Relaxed point defects in Ca4Ba3BrClH12 (P-6)

Each is one defect in a periodic cell, named by the atoms that it adds and removes. Nearby atoms may have rearranged, and its site needn't be the most stable one. Unless it was free, the lattice is the bulk crystal's, which may come from another functional.

Br in place of one Ca atom (Ba9Br4Ca11Cl3H36, charge -3), loosely relaxed in r2SCAN:
63
Lattice="5.008 -8.6741 0 -5.008 -8.6741 0 0 0 -11.6932" pbc="T T T"
H -0.839 -8.321 -11.692
Br -0.007 -0.015 -11.691
Ca -0.928 -13.759 -9.792
Ca 2.367 -11.272 -9.79
Ca -1.427 -9.664 -9.787
Cl 0.004 -5.788 -9.781
H 1.469 -13.502 -9.711
H -2.411 -11.864 -9.704
H 0.951 -9.324 -9.709
H -2.957 -7.869 -9.604
H 3.28 -7.297 -9.607
H -0.328 -2.186 -9.602
Ca 4.998 -8.669 -8.848
H 0.016 -15.174 -7.925
H -3.135 -9.776 -7.927
H 3.125 -9.749 -7.913
Br 0.005 -11.561 -7.773
H -0.95 -8.385 -7.757
Ba 1.569 -7.717 -7.783
Ba -2.456 -6.161 -7.77
H 2.731 -5.297 -7.76
H -1.777 -3.665 -7.755
Ba 0.889 -3.474 -7.771
Ca -0.876 -13.933 -5.848
H 1.425 -13.54 -5.846
H -2.416 -11.822 -5.847
Ca 2.501 -11.136 -5.849
Ca -1.617 -9.624 -5.847
H 0.997 -9.338 -5.847
H -2.923 -7.791 -5.848
H 3.192 -7.298 -5.85
Cl 0.009 -5.795 -5.843
H -0.272 -2.253 -5.847
Br 0.005 -11.562 -3.922
H -0.949 -8.384 -3.935
Ba 1.574 -7.718 -3.906
Ba -2.459 -6.162 -3.92
H 2.733 -5.297 -3.936
H -1.776 -3.663 -3.94
Ba 0.887 -3.471 -3.918
H 0.015 -15.178 -3.77
H -3.134 -9.776 -3.77
H 3.126 -9.747 -3.781
Ca 5 -8.671 -2.846
H -2.957 -7.871 -2.089
H 3.282 -7.299 -2.085
H -0.328 -2.184 -2.091
H 1.467 -13.504 -1.984
H -2.41 -11.866 -1.99
H 0.949 -9.324 -1.987
Ca -0.928 -13.761 -1.901
Ca 2.366 -11.271 -1.908
Ca -1.425 -9.665 -1.906
Cl 0.004 -5.787 -1.915
H -0.05 -14.505 0
Br 0.002 -11.565 -0.001
H 2.556 -10.151 -0.002
H -2.506 -10.049 -0.002
Ba 1.757 -7.785 -0.003
Ba -2.611 -6.301 -0.002
H 2.625 -5.231 0
H -1.773 -3.782 -0.002
Ba 0.854 -3.263 -0.004

Br in place of one Ca atom (Ba9Br4Ca11Cl3H36, charge +2, atomic moments summing to 0.3 μB), loosely relaxed in r2SCAN:
63
Lattice="5.008 -8.6741 0 -5.008 -8.6741 0 0 0 -11.6932" pbc="T T T"
Ba 1.657 -7.964 -11.69
Ba -2.36 -6.135 -11.658
H -2.884 -9.946 -11.511
H -1.741 -3.678 -11.428
Ca -4.82 -8.738 -11.302
Br -0.428 -14.63 -10.761
H -1.774 -12.284 -9.852
H -2.372 -11.819 -9.934
Cl 0.243 -5.828 -9.813
Ca -1.346 -9.527 -9.694
H -3.194 -7.955 -9.724
H 0.139 -1.934 -9.658
Ca 2.696 -10.819 -9.634
H 0.952 -9.222 -9.644
H 3.604 -8.61 -9.533
H -1.574 -3.672 -7.967
Br 0.166 -11.691 -7.884
Ba -2.546 -6.075 -7.873
H -2.845 -9.976 -7.825
H -0.936 -8.253 -7.789
Ba 1.092 -3.612 -7.759
H -0.789 -14.837 -7.749
H -1.624 -14.386 -7.664
Ba 1.689 -7.799 -7.727
H 3.085 -9.889 -7.551
Ca 0.097 -0.217 -7.519
H -3.291 -7.873 -5.99
Ca -1.467 -9.668 -5.853
Cl 0.012 -5.807 -5.891
H -0.012 -1.961 -5.93
H 1.609 -13.51 -5.83
H -2.26 -11.989 -5.846
Ca 2.518 -11.19 -5.798
H 0.945 -9.328 -5.844
H 3.745 -7.69 -5.749
Ca -0.699 -13.82 -5.636
Br 0.105 -11.523 -3.871
H -2.977 -9.762 -3.853
H 3.115 -9.831 -3.875
H -0.917 -8.377 -3.875
Ba 1.61 -7.761 -3.911
Ba -2.369 -6.165 -3.901
H -1.621 -3.666 -3.872
Ba 1.042 -3.479 -3.919
H 0.133 -15.002 -3.806
H 2.849 -5.345 -3.826
Ca -4.976 -8.637 -3.604
Ca -0.647 -13.751 -2.059
Ca 2.517 -11.14 -1.986
H 1.04 -9.284 -2.014
H -0.082 -1.854 -2.032
H 1.646 -13.483 -1.91
H -2.329 -11.934 -1.874
Ca -1.493 -9.673 -1.91
H 3.654 -7.545 -1.908
Cl 0.038 -5.827 -1.936
H -3.386 -7.901 -1.757
H 2.216 -5.421 -0.969
H 2.68 -5.422 -0.356
Ba 0.763 -3.386 -0.101
Br 0.237 -11.299 -0.002
H 3.355 -9.944 -0.039
H -0.921 -8.301 -0.007

Br in place of one Ca atom (Ba9Br4Ca11Cl3H36, charge -2, atomic moments summing to 0.3 μB), loosely relaxed in r2SCAN:
63
Lattice="5.008 -8.6741 0 -5.008 -8.6741 0 0 0 -11.6932" pbc="T T T"
H -0.815 -14.501 -11.691
Ca 2.357 -11.282 -9.781
Ca -1.431 -9.68 -9.779
Cl 0.046 -5.783 -9.813
H 1.411 -13.585 -9.734
H -2.418 -11.922 -9.724
H 0.95 -9.341 -9.724
H -2.943 -7.867 -9.609
H 3.291 -7.206 -9.602
H -0.334 -2.138 -9.626
Ca -0.906 -13.707 -9.536
Ca -0.003 -17.324 -8.812
H 0.022 -15.138 -7.872
H -3.132 -9.773 -7.95
H 3.124 -9.741 -7.942
Br 0.018 -11.543 -7.753
H -0.95 -8.389 -7.77
Ba 1.566 -7.722 -7.773
Ba -2.438 -6.166 -7.775
H -1.782 -3.659 -7.792
Ba 0.872 -3.456 -7.772
H 2.73 -5.278 -7.704
Ca -0.853 -13.955 -5.846
H 1.468 -13.513 -5.846
H -2.429 -11.792 -5.848
Ca 2.501 -11.137 -5.848
Ca -1.63 -9.61 -5.846
H 0.989 -9.337 -5.847
H -2.937 -7.777 -5.846
H 3.202 -7.321 -5.848
Cl 0.013 -5.786 -5.846
H -0.283 -2.238 -5.845
H 2.732 -5.279 -3.99
Br 0.017 -11.543 -3.941
H -0.948 -8.389 -3.923
Ba 1.568 -7.721 -3.918
Ba -2.438 -6.167 -3.918
H -1.781 -3.659 -3.902
Ba 0.876 -3.458 -3.922
H 0.023 -15.139 -3.822
H 3.122 -9.741 -3.752
H -3.129 -9.775 -3.747
Ca -0.002 -17.324 -2.885
Ca -0.905 -13.711 -2.156
H -2.941 -7.868 -2.086
H 3.292 -7.208 -2.094
H -0.332 -2.139 -2.07
H 1.41 -13.586 -1.96
H -2.417 -11.925 -1.969
H 0.949 -9.341 -1.971
Ca 2.358 -11.279 -1.916
Ca -1.429 -9.679 -1.914
Cl 0.046 -5.781 -1.881
Br -0.014 -17.197 -0.002
H -1.701 -14.189 0
Br -0.006 -11.659 -0.001
H 2.623 -10.175 -0.001
H -2.534 -10.028 -0.001
H -0.828 -8.336 0.001
Ba 1.757 -7.839 -0.003
Ba -2.562 -6.341 0
H -1.805 -3.824 -0.002
Ba 0.803 -3.209 0

H in place of one Ba atom (Ba8Br3Ca12Cl3H37, charge -1), loosely relaxed in r2SCAN:
63
Lattice="5.008 -8.6741 0 -5.008 -8.6741 0 0 0 -11.6932" pbc="T T T"
H -0.019 -14.916 -11.691
H 0.72 -14.655 -11.656
H 3.69 -7.556 -9.869
Ca 2.467 -11.208 -9.821
Ca -1.609 -9.642 -9.791
H -0.092 -1.795 -9.756
H 1.422 -13.399 -9.749
H -2.394 -11.949 -9.723
H 0.962 -9.322 -9.737
H -3.52 -8.095 -9.671
Cl 0.102 -5.81 -9.726
Ca -0.819 -13.759 -9.631
Ba -2.458 -6.107 -7.963
H 0.024 -15.032 -7.792
Br 0.011 -11.525 -7.753
H -2.995 -9.86 -7.764
H 3.073 -9.82 -7.818
Ca -4.957 -8.676 -7.831
H -0.991 -8.348 -7.824
Ba 1.569 -7.78 -7.806
H -1.681 -3.629 -7.819
Ba 0.955 -3.504 -7.782
H 2.766 -5.373 -7.74
H -2.397 -11.93 -5.851
Ca -0.766 -13.91 -5.848
H 1.607 -13.505 -5.85
Ca 2.488 -11.151 -5.85
Ca -1.588 -9.655 -5.848
H 0.942 -9.288 -5.85
H -3.382 -7.907 -5.85
H 3.59 -7.671 -5.849
Cl -0.035 -5.835 -5.847
H -0.126 -1.794 -5.849
H 2.766 -5.373 -3.959
H 0.025 -15.033 -3.905
Br 0.01 -11.52 -3.945
H -2.994 -9.861 -3.936
H 3.073 -9.819 -3.881
Ca -4.953 -8.679 -3.866
H -0.991 -8.347 -3.875
Ba 1.568 -7.779 -3.89
H -1.681 -3.627 -3.881
Ba 0.957 -3.501 -3.914
Ba -2.46 -6.109 -3.733
Ca -0.817 -13.755 -2.07
H 1.422 -13.39 -1.956
H -2.394 -11.949 -1.975
H 0.962 -9.321 -1.961
H -3.519 -8.095 -2.025
Cl 0.099 -5.808 -1.972
Ca 2.467 -11.207 -1.878
Ca -1.61 -9.641 -1.909
H -0.092 -1.794 -1.943
H 3.694 -7.553 -1.825
Br -0.026 -11.525 -0.002
H -3 -9.947 -0.002
H 3.074 -9.761 -0.002
Ca -4.867 -8.726 -0.001
H -0.999 -8.466 -0.002
Ba 1.502 -7.784 -0.004
H 2.965 -5.431 -0.003
Ba 0.94 -3.568 -0.004
H -1.638 -3.503 -0.002

H in place of one Ca atom (Ba9Br3Ca11Cl3H37, charge -1), loosely relaxed in r2SCAN:
63
Lattice="5.008 -8.6741 0 -5.008 -8.6741 0 0 0 -11.6932" pbc="T T T"
H 3.107 -10.09 -11.692
H 4.818 -8.395 -11.66
Ba -2.606 -6.4 -11.691
Cl 0.08 -5.731 -9.862
H 1.409 -13.585 -9.778
H -2.472 -11.929 -9.809
Ca -1.536 -9.631 -9.769
Ca 2.398 -11.185 -9.74
H 0.975 -9.292 -9.74
Ca -0.908 -13.787 -9.553
H -3.2 -7.868 -9.528
H 3.462 -7.419 -9.455
H -0.288 -1.893 -9.476
Ca 4.978 -8.633 -7.894
Br -0.014 -11.528 -7.797
H -3.032 -9.834 -7.802
H 2.957 -9.779 -7.763
H -1.027 -8.326 -7.774
Ba 1.485 -7.729 -7.784
Ba -2.453 -6.079 -7.792
H -1.729 -3.605 -7.785
Ba 0.93 -3.464 -7.777
H 0.051 -14.971 -7.741
H 2.72 -5.337 -7.699
Ca -0.814 -13.886 -5.847
H 1.525 -13.415 -5.847
H -2.405 -11.875 -5.848
Ca 2.451 -11.076 -5.847
Ca -1.656 -9.639 -5.846
H 0.847 -9.3 -5.846
H -3.384 -7.87 -5.848
H 3.531 -7.632 -5.846
Cl -0.008 -5.754 -5.845
H -0.16 -1.749 -5.847
H 0.049 -14.971 -3.952
H 2.718 -5.336 -3.997
Br -0.013 -11.529 -3.898
H -3.033 -9.833 -3.893
H 2.956 -9.778 -3.93
H -1.028 -8.326 -3.918
Ba 1.483 -7.73 -3.906
Ba -2.455 -6.083 -3.9
H -1.731 -3.606 -3.91
Ba 0.929 -3.46 -3.917
Ca 4.977 -8.634 -3.797
H -3.198 -7.866 -2.164
H 3.463 -7.417 -2.24
H -0.289 -1.896 -2.217
Ca -0.909 -13.784 -2.142
Ca 2.398 -11.184 -1.955
H 0.975 -9.291 -1.954
H 1.408 -13.586 -1.915
H -2.474 -11.927 -1.885
Ca -1.536 -9.63 -1.924
Cl 0.078 -5.728 -1.831
H -0.288 -16.304 -0.058
H -1.458 -14.399 -0.002
Br 0.017 -11.54 -0.001
H -2.787 -9.711 0.001
H -0.809 -8.292 -0.001
Ba 1.892 -7.808 0.001
H -1.874 -3.822 0
Ba 0.612 -2.996 0

Ba in place of one Cl atom (Ba10Br3Ca12Cl2H36, charge +1), loosely relaxed in r2SCAN:
63
Lattice="5.008 -8.6741 0 -5.008 -8.6741 0 0 0 -11.6932" pbc="T T T"
Ca 4.995 -8.688 -11.678
H -0.823 -7.876 -11.211
H 2.218 -5.449 -11.175
H -1.397 -4.028 -11.215
H 1.39 -13.556 -9.753
H -2.387 -11.723 -9.751
Ca 2.486 -11.266 -9.753
Ca -1.5 -9.557 -9.753
H 1.032 -9.383 -9.754
H -3.579 -7.88 -9.754
H 3.59 -7.848 -9.75
H -0.046 -1.665 -9.756
Ca -0.988 -13.907 -9.746
Ba -0.037 -5.773 -9.741
H -0.828 -7.886 -8.275
H 2.232 -5.445 -8.29
H -1.404 -4.025 -8.278
Br 0.002 -11.556 -7.788
Ca 4.995 -8.681 -7.83
Ba 1.668 -7.908 -7.759
Ba -2.687 -6.17 -7.756
Ba 1.024 -3.279 -7.772
H -0.278 -15.034 -7.733
H 3.131 -10.07 -7.744
H -2.863 -9.584 -7.733
Cl 0.004 -5.788 -5.87
H 1.541 -13.366 -5.823
H -2.337 -11.989 -5.824
H 0.809 -9.323 -5.828
H -3.454 -7.921 -5.767
H 3.564 -7.737 -5.785
H -0.105 -1.735 -5.784
Ca -0.812 -13.877 -5.737
Ca 2.42 -11.105 -5.741
Ca -1.596 -9.704 -5.739
Ca 0 -17.337 -3.905
H 0.052 -14.995 -3.914
Br 0.007 -11.559 -3.907
H -2.996 -9.891 -3.899
H 2.961 -9.809 -3.902
H -1.041 -8.366 -3.911
Ba 1.496 -7.732 -3.911
Ba -2.431 -6.088 -3.905
H 2.765 -5.393 -3.903
H -1.708 -3.584 -3.9
Ba 0.947 -3.538 -3.903
Ca -0.804 -13.878 -2.079
Ca 2.42 -11.101 -2.069
Ca -1.589 -9.705 -2.073
H 1.539 -13.37 -1.985
H -2.328 -11.999 -1.986
H 0.805 -9.321 -1.989
H -3.452 -7.913 -2.047
H 3.566 -7.736 -2.033
H -0.104 -1.72 -2.019
Cl 0.01 -5.793 -1.943
H -0.289 -15.037 -0.073
H 3.123 -10.067 -0.07
H -2.858 -9.587 -0.082
Br 0.002 -11.556 -0.023
Ba 1.665 -7.903 -0.048
Ba -2.689 -6.168 -0.049
Ba 1.026 -3.287 -0.036

Ba in place of one Cl atom (Ba10Br3Ca12Cl2H36, charge +3), loosely relaxed in r2SCAN:
63
Lattice="5.008 -8.6741 0 -5.008 -8.6741 0 0 0 -11.6932" pbc="T T T"
Ca 5.003 -8.678 -11.688
H -0.821 -7.808 -11.125
H 2.171 -5.484 -11.126
H -1.321 -4.079 -11.098
Ca -0.971 -13.893 -9.75
H -2.44 -11.809 -9.752
H 1.011 -9.335 -9.753
H 3.55 -7.862 -9.751
H -3.586 -7.827 -9.752
Ba 0.024 -5.796 -9.756
H 0.012 -1.664 -9.75
H 1.415 -13.55 -9.748
Ca 2.5 -11.254 -9.749
Ca -1.509 -9.579 -9.75
H -0.82 -7.803 -8.389
H 2.17 -5.484 -8.375
H -1.318 -4.083 -8.405
Br -0.009 -11.556 -7.791
Ca 5.001 -8.678 -7.813
H -0.324 -15.023 -7.74
H 3.153 -10.128 -7.74
H -2.827 -9.546 -7.74
Ba 1.688 -7.995 -7.7
Ba -2.756 -6.147 -7.712
Ba 1.071 -3.22 -7.708
Cl 0.002 -5.787 -6.06
H 1.533 -13.383 -5.802
H -2.339 -11.981 -5.79
H 0.811 -9.329 -5.793
H -3.483 -7.884 -5.778
H 3.559 -7.747 -5.773
H -0.074 -1.712 -5.786
Ca -0.808 -13.875 -5.706
Ca 2.399 -11.106 -5.703
Ca -1.592 -9.708 -5.7
Ca 0 -17.344 -3.901
H 0.065 -14.989 -3.904
Br 0.002 -11.566 -3.905
H -3.003 -9.902 -3.901
H 2.944 -9.795 -3.908
H -1.037 -8.344 -3.9
Ba 1.476 -7.719 -3.902
Ba -2.412 -6.112 -3.904
H 2.734 -5.396 -3.905
H -1.702 -3.605 -3.906
Ba 0.927 -3.528 -3.905
Ca -0.808 -13.872 -2.103
Ca 2.403 -11.102 -2.11
Ca -1.588 -9.709 -2.102
H 1.534 -13.381 -2.009
H -2.339 -11.98 -2.018
H 0.813 -9.332 -2.013
H -3.487 -7.882 -2.026
H 3.558 -7.751 -2.039
H -0.082 -1.718 -2.022
Cl 0.001 -5.781 -1.745
H -0.326 -15.024 -0.07
H 3.154 -10.128 -0.067
H -2.826 -9.549 -0.067
Ba 1.694 -7.992 -0.114
Ba -2.76 -6.144 -0.098
Ba 1.074 -3.22 -0.101
Br -0.007 -11.56 -0.017

Ba in place of one Cl atom (Ba10Br3Ca12Cl2H36, charge -1), relaxed in r2SCAN:
63
Lattice="5.008 -8.6741 0 -5.008 -8.6741 0 0 0 -11.6932" pbc="T T T"
Ca 0.005 -0.142 -11.59
H -0.868 -7.912 -11.283
H -1.504 -3.976 -11.272
H 1.327 -13.62 -9.753
H -2.304 -11.793 -9.753
Ca 2.458 -11.197 -9.75
H 0.994 -9.337 -9.756
Ca -1.048 -13.953 -9.746
Ca -1.486 -9.581 -9.75
H -3.546 -8.007 -9.74
H 3.602 -7.929 -9.745
Ba -0.251 -5.751 -9.744
H -0.019 -1.722 -9.741
H -0.88 -7.916 -8.214
H -1.504 -3.967 -8.226
H -0.236 -15.198 -7.752
Br 0.039 -11.556 -7.77
H 3.048 -9.985 -7.76
Ba 1.69 -7.716 -7.787
Ba 1.08 -3.49 -7.808
Ca 0.004 -0.13 -7.84
H -2.86 -9.703 -7.73
Ba -2.755 -6.188 -7.708
H 2.759 -5.328 -7.546
H 0.807 -9.246 -5.867
Ca -0.855 -13.841 -5.787
H 1.531 -13.339 -5.802
H -2.349 -11.87 -5.775
Ca 2.407 -11.048 -5.783
Ca -1.602 -9.683 -5.758
Cl -0.07 -5.78 -5.838
H -0.15 -1.785 -5.841
H -3.423 -7.975 -5.744
H 3.544 -7.769 -5.746
H 0.014 -15.001 -3.917
Br 0.023 -11.506 -3.904
H -3.018 -9.863 -3.905
H 2.951 -9.793 -3.906
Ca 4.997 -8.655 -3.895
H -1.05 -8.332 -3.91
Ba 1.48 -7.696 -3.912
Ba -2.472 -6.068 -3.9
H 2.732 -5.345 -3.911
H -1.741 -3.557 -3.906
Ba 0.914 -3.498 -3.908
H -3.415 -7.96 -2.088
H 3.543 -7.747 -2.087
Ca -0.86 -13.852 -2.028
H 1.526 -13.349 -2.005
H -2.358 -11.855 -2.041
Ca 2.414 -11.046 -2.025
Ca -1.598 -9.669 -2.048
H 0.809 -9.242 -1.952
Cl -0.065 -5.781 -1.985
H -0.161 -1.791 -1.972
H 2.77 -5.32 -0.264
H -2.849 -9.68 -0.065
Ba -2.752 -6.194 -0.102
H -0.24 -15.216 -0.04
Br 0.042 -11.555 -0.042
H 3.053 -9.99 -0.036
Ba 1.714 -7.702 -0.047
Ba 1.084 -3.497 -0.01

Ba in place of one Cl atom (Ba10Br3Ca12Cl2H36, charge -3), relaxed in r2SCAN:
63
Lattice="5.008 -8.6741 0 -5.008 -8.6741 0 0 0 -11.6932" pbc="T T T"
Ca -0.008 -17.211 -11.64
Ba -2.361 -6.1 -11.623
H 2.383 -5.443 -11.333
H 1.385 -13.462 -9.75
Ca 2.593 -11.354 -9.756
H 1.098 -9.539 -9.755
Ba 0.221 -5.742 -9.751
H -0.126 -1.626 -9.753
Ca -0.895 -13.971 -9.744
H -2.47 -11.613 -9.743
Ca -1.571 -9.49 -9.742
H -3.538 -7.84 -9.737
H 3.7 -7.715 -9.735
H 2.383 -5.44 -8.172
Ba -2.368 -6.107 -7.87
Ca -0.004 -17.217 -7.795
Br -0.038 -11.559 -7.764
Ba 1.504 -7.999 -7.801
Ba 0.865 -3.256 -7.771
H -0.072 -14.946 -7.744
H 3.164 -9.894 -7.685
H -3.032 -9.659 -7.74
H -1.73 -3.637 -7.569
H -0.999 -8.374 -7.536
H -2.366 -12.035 -5.85
Ca -0.796 -13.906 -5.798
H 1.494 -13.491 -5.801
Ca 2.426 -11.168 -5.802
Ca -1.625 -9.704 -5.822
H 0.899 -9.405 -5.762
H -3.475 -7.923 -5.759
H 3.576 -7.617 -5.826
Cl 0.083 -5.779 -5.812
H -0.115 -1.713 -5.694
H 0.032 -15.026 -3.895
Br -0.033 -11.622 -3.908
H -2.984 -9.891 -3.913
H 2.996 -9.812 -3.908
Ca -4.983 -8.692 -3.892
H -1.009 -8.392 -3.915
Ba 1.521 -7.77 -3.921
Ba -2.428 -6.156 -3.894
H 2.771 -5.407 -3.905
H -1.709 -3.64 -3.909
Ba 0.965 -3.521 -3.912
H 0.905 -9.397 -2.071
H -3.482 -7.955 -2.071
H -0.145 -1.773 -2.133
Ca -0.793 -13.901 -2.004
H 1.493 -13.462 -2.003
H -2.374 -12.029 -1.976
Ca 2.439 -11.16 -2.011
Ca -1.634 -9.694 -2.002
H 3.566 -7.612 -1.98
Cl 0.085 -5.781 -2.003
H -1.005 -8.362 -0.295
H -1.723 -3.624 -0.233
H -0.057 -14.945 -0.055
Br -0.054 -11.544 -0.05
H 3.162 -9.889 -0.105
H -3.035 -9.64 -0.051
Ba 1.489 -8.006 -0.03
Ba 0.889 -3.249 -0.037

Ba in place of one Cl atom (Ba10Br3Ca12Cl2H36, charge +2, atomic moments summing to 0.4 μB), loosely relaxed in r2SCAN:
63
Lattice="5.008 -8.6741 0 -5.008 -8.6741 0 0 0 -11.6932" pbc="T T T"
Ca 4.998 -8.684 -11.685
H -0.821 -7.841 -11.169
H -1.364 -4.05 -11.162
H 2.188 -5.467 -11.144
H 1.397 -13.557 -9.75
H -2.405 -11.756 -9.75
Ca 2.489 -11.261 -9.752
H 1.025 -9.359 -9.754
H -3.59 -7.854 -9.753
H 3.572 -7.853 -9.751
H -0.017 -1.661 -9.754
Ca -0.983 -13.899 -9.747
Ca -1.496 -9.565 -9.749
Ba -0.02 -5.782 -9.741
H -0.822 -7.849 -8.319
H 2.198 -5.463 -8.331
H -1.37 -4.045 -8.328
Br 0.001 -11.556 -7.792
Ca 4.997 -8.681 -7.822
H -0.3 -15.032 -7.739
H 3.142 -10.09 -7.747
H -2.85 -9.568 -7.74
Ba 1.674 -7.943 -7.728
Ba -2.716 -6.159 -7.734
Ba 1.043 -3.256 -7.739
Cl 0.005 -5.787 -5.947
H 1.535 -13.382 -5.815
H -2.342 -11.983 -5.812
H 0.818 -9.325 -5.814
H -3.467 -7.905 -5.771
H 3.565 -7.744 -5.783
H -0.092 -1.724 -5.79
Ca -0.812 -13.873 -5.727
Ca 2.416 -11.112 -5.73
Ca -1.589 -9.704 -5.729
H 0.059 -14.995 -3.91
Br 0.006 -11.562 -3.908
H -2.998 -9.895 -3.904
H 2.953 -9.805 -3.905
Ca 5.002 -8.672 -3.904
H -1.039 -8.36 -3.907
Ba 1.49 -7.72 -3.91
Ba -2.414 -6.086 -3.903
H 2.757 -5.393 -3.905
H -1.705 -3.591 -3.906
Ba 0.93 -3.537 -3.903
Ca -0.805 -13.872 -2.09
Ca 2.416 -11.111 -2.085
Ca -1.587 -9.708 -2.085
H 1.537 -13.383 -1.995
H -2.339 -11.989 -1.999
H 0.816 -9.323 -1.997
H -3.47 -7.9 -2.041
H 3.563 -7.744 -2.032
H -0.092 -1.72 -2.014
Cl 0.01 -5.79 -1.864
H -0.308 -15.032 -0.07
H 3.136 -10.09 -0.066
H -2.845 -9.569 -0.072
Ba 1.675 -7.939 -0.076
Ba -2.716 -6.158 -0.075
Ba 1.046 -3.262 -0.069
Br 0 -11.558 -0.019

Ba in place of one Cl atom (Ba10Br3Ca12Cl2H36, charge -2, atomic moments summing to 0.4 μB), relaxed in r2SCAN:
63
Lattice="5.008 -8.6741 0 -5.008 -8.6741 0 0 0 -11.6932" pbc="T T T"
Ca -0.019 -17.239 -11.661
Ba -2.393 -6.102 -11.645
H 2.381 -5.437 -11.323
Ca 2.565 -11.332 -9.755
H 1.053 -9.52 -9.753
H -0.129 -1.604 -9.754
Ca -0.881 -13.986 -9.746
H 1.403 -13.481 -9.75
H -2.499 -11.591 -9.749
Ca -1.579 -9.491 -9.748
H -3.525 -7.838 -9.745
H 3.684 -7.733 -9.739
Ba 0.269 -5.735 -9.749
H 2.379 -5.436 -8.184
Ba -2.402 -6.113 -7.854
Ca -0.018 -17.243 -7.788
Br -0.047 -11.576 -7.772
Ba 1.487 -7.98 -7.797
Ba 0.903 -3.257 -7.776
H -0.055 -14.964 -7.744
H 3.131 -9.899 -7.703
H -3.031 -9.66 -7.724
H -1.706 -3.65 -7.609
H -1.009 -8.368 -7.547
Ca -0.79 -13.904 -5.793
H 1.513 -13.489 -5.816
H -2.374 -12.015 -5.848
Ca 2.436 -11.173 -5.812
Ca -1.606 -9.7 -5.815
H 0.904 -9.405 -5.772
H -3.483 -7.91 -5.766
H 3.556 -7.624 -5.847
Cl 0.076 -5.778 -5.809
H -0.116 -1.706 -5.72
H 0.032 -15.031 -3.901
Br -0.019 -11.624 -3.907
H -2.983 -9.879 -3.905
H 3.004 -9.819 -3.905
Ca -4.982 -8.694 -3.893
H -1.001 -8.385 -3.913
Ba 1.531 -7.775 -3.917
Ba -2.434 -6.149 -3.901
H 2.773 -5.404 -3.904
H -1.697 -3.639 -3.907
Ba 0.969 -3.511 -3.907
H -3.473 -7.922 -2.059
H -0.133 -1.738 -2.103
Ca -0.792 -13.904 -2.005
H 1.509 -13.487 -1.988
H -2.37 -12.017 -1.97
Ca 2.446 -11.166 -2.002
Ca -1.61 -9.693 -2.003
H 0.91 -9.399 -2.05
H 3.555 -7.625 -1.963
Cl 0.079 -5.786 -2.009
H -1.013 -8.36 -0.27
H -1.703 -3.64 -0.201
H -0.049 -14.964 -0.053
H 3.126 -9.891 -0.095
H -3.033 -9.651 -0.076
Br -0.053 -11.565 -0.039
Ba 1.477 -7.978 -0.02
Ba 0.913 -3.254 -0.041

Ba in place of one Br atom (Ba10Br2Ca12Cl3H36, charge +1), loosely relaxed in r2SCAN:
63
Lattice="5.008 -8.6741 0 -5.008 -8.6741 0 0 0 -11.6932" pbc="T T T"
H 0.86 -9.61 -9.991
H 1.234 -13.367 -9.917
H -2.137 -11.852 -9.914
Ca 2.804 -10.909 -9.685
H 3.515 -7.892 -9.704
H -3.542 -7.767 -9.71
Cl 0.048 -5.814 -9.745
H 0.125 -1.695 -9.724
Ca -0.896 -14.283 -9.645
Ca -1.912 -9.477 -9.646
Br 0.01 -11.54 -7.819
H -1.106 -8.281 -7.819
Ba 1.44 -7.857 -7.795
Ba -2.491 -5.985 -7.819
H 2.712 -5.5 -7.796
H -1.601 -3.571 -7.843
Ba 1.053 -3.516 -7.813
H 0.028 -15.06 -7.721
H -3.043 -9.822 -7.703
H 3.056 -9.791 -7.716
Ca -4.997 -8.654 -7.636
Ca -0.838 -13.887 -5.854
H 1.553 -13.399 -5.857
Ca 2.448 -11.131 -5.851
Ca -1.578 -9.682 -5.853
H 0.833 -9.316 -5.856
H -3.439 -7.864 -5.853
H 3.534 -7.707 -5.859
Cl 0 -5.799 -5.853
H -0.08 -1.748 -5.851
H -2.357 -11.986 -5.849
Ca -4.992 -8.658 -4.07
H 0.016 -15.063 -3.989
H -3.035 -9.835 -4.001
H 3.052 -9.781 -3.991
Br 0.029 -11.538 -3.891
H -1.112 -8.272 -3.891
Ba 1.438 -7.849 -3.914
Ba -2.504 -5.975 -3.881
H 2.706 -5.493 -3.911
H -1.609 -3.564 -3.872
Ba 1.033 -3.517 -3.898
Ca -0.901 -14.277 -2.058
Ca -1.9 -9.477 -2.068
Ca 2.8 -10.907 -2.024
H 3.512 -7.885 -1.994
H -3.542 -7.77 -2.003
Cl 0.058 -5.811 -1.961
H 0.115 -1.694 -1.994
H 1.233 -13.37 -1.786
H -2.128 -11.859 -1.801
H 0.845 -9.613 -1.712
H 0.032 -15.037 -0.007
H 2.589 -12.04 -0.006
Ba 0.008 -11.617 -0.004
H -2.995 -9.84 -0.013
H 3.172 -9.764 -0.007
Ca -4.943 -8.65 -0.012
H -1.069 -8.472 -0.008
Ba 1.483 -7.81 -0.012
Ba -2.425 -5.969 -0.01
H 2.829 -5.427 -0.002
Ba 1.073 -3.532 -0.002
